Relaxed structures from a DFT study of OCHNCHCO adsorbed on Cu(111)

They can include metastable forms and reference structures, such as a clean host or a free molecule. Learned potentials proposed many of the starting structures, and made any amorphous part.

A slab (C3Cu64H2NO2), relaxed in rev-vdW-DF2 with the first 32 atoms held:
72
Lattice="10.2041 0 0 -5.102 8.837 0 0 0 22.5" pbc="T T F"
Cu 1.276 0.736 6
Cu 3.826 0.736 6
Cu 6.378 0.736 6
Cu 8.929 0.736 6
Cu 0 2.946 6
Cu 2.551 2.946 6
Cu 5.102 2.946 6
Cu 7.653 2.946 6
Cu -1.276 5.155 6
Cu 1.275 5.155 6
Cu 3.826 5.155 6
Cu 6.378 5.155 6
Cu -2.551 7.364 6
Cu 0 7.364 6
Cu 2.551 7.364 6
Cu 5.102 7.364 6
Cu 0 0 8.083
Cu 2.551 0 8.083
Cu 5.102 0 8.083
Cu 7.653 0 8.083
Cu -1.276 2.209 8.083
Cu 1.275 2.209 8.083
Cu 3.826 2.209 8.083
Cu 6.378 2.209 8.083
Cu -2.551 4.418 8.083
Cu 0 4.418 8.083
Cu 2.551 4.418 8.083
Cu 5.102 4.418 8.083
Cu -3.827 6.628 8.083
Cu -1.276 6.628 8.083
Cu 1.276 6.628 8.083
Cu 3.826 6.628 8.083
Cu -0.022 1.49 10.146
Cu -2.575 5.912 10.127
Cu 5.054 5.902 10.146
Cu -3.854 8.117 10.134
Cu -1.305 8.12 10.134
Cu 1.245 8.117 10.135
Cu 3.797 8.116 10.138
Cu 2.52 1.504 10.154
Cu 5.076 1.505 10.158
Cu 7.627 1.508 10.18
Cu -1.323 3.69 10.181
Cu 1.255 3.71 10.161
Cu 3.815 3.697 10.156
Cu 6.362 3.688 10.168
Cu -0.008 5.893 10.175
Cu 2.505 5.895 10.17
Cu 6.359 5.226 12.142
Cu 3.788 0.734 12.19
Cu 6.349 0.718 12.187
Cu 8.921 0.73 12.203
Cu 1.25 0.751 12.198
Cu -0.03 2.937 12.173
Cu 2.552 2.947 12.231
Cu 5.112 2.935 12.219
Cu -1.336 5.195 12.189
Cu 3.785 5.201 12.219
Cu -2.591 7.397 12.204
Cu -0.051 7.404 12.2
Cu 2.518 7.412 12.181
Cu 5.069 7.391 12.197
Cu 7.659 2.944 12.348
Cu 1.162 5.207 12.324
C 2.87 4.181 13.827
N 5.148 3.442 14.13
O 1.728 4.677 14.195
O 7.377 2.958 14.34
C 3.998 4.016 14.632
C 6.262 3.316 14.838
H 3.978 4.365 15.673
H 6.231 3.539 15.921

A slab (C3Cu64H2NO2), relaxed in rev-vdW-DF2 with the first 32 atoms held:
72
Lattice="10.2041 0 0 -5.102 8.837 0 0 0 22.5" pbc="T T F"
Cu 1.276 0.736 6
Cu 3.826 0.736 6
Cu 6.378 0.736 6
Cu 8.929 0.736 6
Cu 0 2.946 6
Cu 2.551 2.946 6
Cu 5.102 2.946 6
Cu 7.653 2.946 6
Cu -1.276 5.155 6
Cu 1.275 5.155 6
Cu 3.826 5.155 6
Cu 6.378 5.155 6
Cu -2.551 7.364 6
Cu 0 7.364 6
Cu 2.551 7.364 6
Cu 5.102 7.364 6
Cu 0 0 8.083
Cu 2.551 0 8.083
Cu 5.102 0 8.083
Cu 7.653 0 8.083
Cu -1.276 2.209 8.083
Cu 1.275 2.209 8.083
Cu 3.826 2.209 8.083
Cu 6.378 2.209 8.083
Cu -2.551 4.418 8.083
Cu 0 4.418 8.083
Cu 2.551 4.418 8.083
Cu 5.102 4.418 8.083
Cu -3.827 6.628 8.083
Cu -1.276 6.628 8.083
Cu 1.276 6.628 8.083
Cu 3.826 6.628 8.083
Cu 2.519 1.485 10.137
Cu 5.067 1.487 10.146
Cu 3.794 3.704 10.131
Cu 5.075 5.913 10.131
Cu -3.858 8.119 10.141
Cu -1.309 8.113 10.138
Cu 1.25 8.114 10.133
Cu 3.801 8.121 10.132
Cu -0.033 1.512 10.167
Cu 7.619 1.504 10.173
Cu -1.323 3.689 10.171
Cu 1.231 3.712 10.169
Cu 6.358 3.689 10.17
Cu -2.564 5.896 10.163
Cu -0.027 5.891 10.172
Cu 2.513 5.906 10.152
Cu 3.773 0.746 12.212
Cu 6.306 0.723 12.191
Cu 8.895 0.733 12.189
Cu 1.238 0.757 12.207
Cu -0.043 2.96 12.235
Cu 2.525 2.951 12.172
Cu 5.019 2.955 12.191
Cu -1.336 5.177 12.228
Cu 3.818 5.179 12.188
Cu 6.315 5.192 12.187
Cu -2.594 7.388 12.205
Cu -0.041 7.401 12.175
Cu 2.531 7.408 12.192
Cu 5.069 7.39 12.207
Cu 7.535 2.915 12.293
Cu 1.323 5.224 12.26
N -0.597 4.206 13.929
O 7.713 3.006 14.352
C 0.516 4.936 14.491
C -1.486 3.624 14.761
H 0.399 5.992 14.759
C 1.532 4.279 15.078
O 2.454 3.729 15.525
H -1.298 3.707 15.85
